Relaxed structures from a DFT study of these cases:
- bis(ethylcyclopentadienyl)ruthenium adsorbed on a full inhibitor layer of bis(dimethylamino)dimethylsilane (bound by SiMe2(NMe2)2 → SiC4H12N* + C2H6N*; 1.1 per nm²), less one molecule per cell, on bare TiN(100)
- the reaction Ru(EtCp)2 → C14H17Ru* + H* (by C-H scission, on the surface's metal atoms; Ru(EtCp)2 = bis(ethylcyclopentadienyl)ruthenium) at a full inhibitor layer of bis(dimethylamino)dimethylsilane (bound by SiMe2(NMe2)2 → SiC4H12N* + C2H6N*; 1.1 per nm²), less one molecule per cell, on bare TiN(100)
- the reaction [C2H6N]* + Ru(EtCp)2 → EtCp* + [C2H6N]Ru(EtCp) (Ru(EtCp)2 = bis(ethylcyclopentadienyl)ruthenium) at a full inhibitor layer of bis(dimethylamino)dimethylsilane (bound by SiMe2(NMe2)2 → SiC4H12N* + C2H6N*; 1.1 per nm²), less one molecule per cell, on bare TiN(100)
- the reaction [C2H6N]* + Ru(EtCp)2 → EtCp* + [C2H6N]Ru(EtCp) (Ru(EtCp)2 = bis(ethylcyclopentadienyl)ruthenium) at a full inhibitor layer of bis(dimethylamino)dimethylsilane (bound by SiMe2(NMe2)2 → SiC4H12N* + C2H6N*; 1.1 per nm²) on bare TiN(100)
- bis(ethylcyclopentadienyl)ruthenium adsorbed on a full inhibitor layer of bis(dimethylamino)dimethylsilane (bound by SiMe2(NMe2)2 → SiC4H12N* + C2H6N*; 1.1 per nm²) on bare TiN(100)
- the reaction Ru(EtCp)2 → C14H17Ru* + H* (by C-H scission, on the surface's metal atoms; Ru(EtCp)2 = bis(ethylcyclopentadienyl)ruthenium) at a full inhibitor layer of bis(dimethylamino)dimethylsilane (bound by SiMe2(NMe2)2 → SiC4H12N* + C2H6N*; 1.1 per nm²) on bare TiN(100)

They can include metastable forms and reference structures, such as a clean host or a free molecule. Learned potentials proposed many of the starting structures, and made any amorphous part.

A slab (C11H21N81SiTi80), relaxed in r2SCAN+rVV10 with the first 80 atoms held:
194
Lattice="13.3585 0 0 0 13.3585 0 0 0 30" pbc="T T F"
N 0 0 6
N 6.679 0 6
Ti 4.676 0.668 6
Ti 11.355 0.668 6
N 2.672 1.336 6
N 9.351 1.336 6
Ti 0.668 2.004 6
Ti 7.347 2.004 6
N 5.343 2.672 6
N 12.023 2.672 6
Ti 3.34 3.34 6
Ti 10.019 3.34 6
N 1.336 4.008 6
N 8.015 4.008 6
Ti 6.011 4.676 6
Ti 12.691 4.676 6
N 4.008 5.343 6
N 10.687 5.343 6
Ti 2.004 6.011 6
Ti 8.683 6.011 6
N 0 6.679 6
N 6.679 6.679 6
Ti 4.676 7.347 6
Ti 11.355 7.347 6
N 2.672 8.015 6
N 9.351 8.015 6
Ti 0.668 8.683 6
Ti 7.347 8.683 6
N 5.343 9.351 6
N 12.023 9.351 6
Ti 3.34 10.019 6
Ti 10.019 10.019 6
N 1.336 10.687 6
N 8.015 10.687 6
Ti 6.011 11.355 6
Ti 12.691 11.355 6
N 4.008 12.023 6
N 10.687 12.023 6
Ti 2.004 12.691 6
Ti 8.683 12.691 6
Ti 0 0 8.112
Ti 6.679 0 8.112
N 4.676 0.668 8.112
N 11.355 0.668 8.112
Ti 2.672 1.336 8.112
Ti 9.351 1.336 8.112
N 0.668 2.004 8.112
N 7.347 2.004 8.112
Ti 5.343 2.672 8.112
Ti 12.023 2.672 8.112
N 3.34 3.34 8.112
N 10.019 3.34 8.112
Ti 1.336 4.008 8.112
Ti 8.015 4.008 8.112
N 6.011 4.676 8.112
N 12.691 4.676 8.112
Ti 4.008 5.343 8.112
Ti 10.687 5.343 8.112
N 2.004 6.011 8.112
N 8.683 6.011 8.112
Ti 0 6.679 8.112
Ti 6.679 6.679 8.112
N 4.676 7.347 8.112
N 11.355 7.347 8.112
Ti 2.672 8.015 8.112
Ti 9.351 8.015 8.112
N 0.668 8.683 8.112
N 7.347 8.683 8.112
Ti 5.343 9.351 8.112
Ti 12.023 9.351 8.112
N 3.34 10.019 8.112
N 10.019 10.019 8.112
Ti 1.336 10.687 8.112
Ti 8.015 10.687 8.112
N 6.011 11.355 8.112
N 12.691 11.355 8.112
Ti 4.008 12.023 8.112
Ti 10.687 12.023 8.112
N 2.004 12.691 8.112
N 8.683 12.691 8.112
N 6.677 0.001 10.242
Ti 4.682 0.658 10.229
Ti 11.353 0.669 10.212
N 2.675 1.335 10.24
N 9.352 1.343 10.236
Ti 0.67 2.006 10.224
Ti 7.331 1.986 10.243
N 5.347 2.683 10.24
N 12.022 2.674 10.237
Ti 3.348 3.335 10.232
Ti 10.021 3.348 10.218
N 1.339 4.012 10.238
N 8.015 4.007 10.236
Ti 6.023 4.719 10.218
Ti 12.694 4.676 10.216
N 4.005 5.346 10.235
N 10.678 5.346 10.244
Ti 2.006 6.018 10.218
Ti 8.641 6.031 10.221
N 0 6.68 10.237
N 6.681 6.679 10.232
Ti 4.72 7.329 10.218
Ti 11.352 7.342 10.226
N 2.678 8.013 10.244
N 9.351 8.015 10.235
Ti 7.332 8.634 10.22
Ti 0.658 8.684 10.216
N 12.017 9.35 10.239
N 5.346 9.352 10.239
Ti 3.341 10.021 10.234
Ti 10.015 10.018 10.22
N 1.334 10.684 10.235
N 8.013 10.676 10.242
Ti 12.692 11.352 10.214
N 4.012 12.021 10.239
N 10.683 12.023 10.24
Ti 2.014 12.692 10.231
Ti 8.667 12.703 10.238
N 13.357 13.357 10.238
Ti 6.017 11.374 10.253
Ti 2.577 1.369 12.23
Ti 9.37 1.36 12.229
Ti 12.034 2.668 12.231
Ti 5.351 2.753 12.221
Ti 1.337 4.028 12.231
Ti 8.016 4.038 12.218
Ti 10.711 5.334 12.228
Ti 4.022 5.376 12.227
Ti 0.002 6.68 12.23
Ti 2.648 8.032 12.228
Ti 9.325 8 12.223
Ti 5.373 9.3 12.226
Ti 12.018 9.35 12.232
Ti 1.314 10.686 12.227
Ti 8.029 10.684 12.225
Ti 3.969 11.918 12.246
Ti 10.68 12.026 12.231
Ti 13.345 13.344 12.23
N 6.011 4.685 12.335
N 8.68 6.014 12.334
N 4.684 7.344 12.322
N 7.348 8.661 12.333
Ti 6.798 13.33 12.318
N 11.358 0.672 12.387
N 0.663 2.008 12.402
N 7.347 2.026 12.372
N 3.338 3.348 12.391
N 10.021 3.351 12.393
N 12.688 4.684 12.391
N 2.008 6.022 12.39
N 11.348 7.343 12.392
N 0.661 8.68 12.389
N 3.336 10.001 12.409
N 10.016 10.009 12.384
N 6.012 11.337 12.394
N 12.683 11.352 12.388
N 1.997 12.69 12.389
N 8.706 12.684 12.409
N 4.652 0.682 12.688
Ti 6.681 6.667 12.961
Si 4.87 0.533 14.394
N 6.588 0.109 14.678
H 7.827 9.687 14.716
H 3.894 11.541 14.704
H 7.278 2.102 14.824
H 4.988 3.011 14.915
H 6.275 11.392 14.905
H 6.798 4.377 15.044
H 4.554 5.871 14.979
C 5.572 6.24 14.993
C 5.968 7.606 15.037
H 5.299 8.458 15.043
H 9.245 8.69 14.992
H 8.502 0.863 15.113
C 6.75 5.455 15.059
C 7.85 6.328 15.143
C 7.382 7.657 15.139
H 8.891 6.037 15.16
H 7.936 11.942 15.168
C 3.826 12.534 15.169
H 2.771 12.816 15.164
C 7.452 1.131 15.282
C 4.487 2.121 15.314
H 3.415 2.33 15.263
C 8.218 8.874 15.336
C 6.881 12.188 15.331
H 4.139 12.395 16.21
H 7.292 1.201 16.366
H 4.771 2.038 16.368
H 6.71 12.237 16.415
C 8.249 9.325 16.798
H 8.871 10.214 16.921
H 7.241 9.559 17.148
H 8.647 8.536 17.438

A molecule (C9H15NRu), relaxed in r2SCAN+rVV10:
26
C9H15NRu
C 1.309 0.549 -2.903
N 1.206 1.018 -1.552
C 2.205 1.958 -1.103
H 1.245 1.378 -3.622
H 0.497 -0.149 -3.104
H 2.264 0.035 -3.077
H 2.197 2.908 -1.653
H 3.223 1.548 -1.093
H 1.979 2.231 -0.027
Ru 0.302 1.004 0.091
C -1.659 0.295 0.269
C -0.744 -0.642 0.868
C -0.562 -2.073 0.489
C -1.502 -2.993 1.272
C -0.122 0.029 1.981
C -0.64 1.351 2.057
C -1.576 1.531 1.001
H -2.308 0.093 -0.571
H -0.738 -2.186 -0.584
H 0.477 -2.362 0.669
H -2.545 -2.731 1.085
H -1.325 -2.905 2.345
H -1.357 -4.036 0.987
H 0.624 -0.4 2.633
H -0.324 2.113 2.752
H -2.127 2.435 0.792
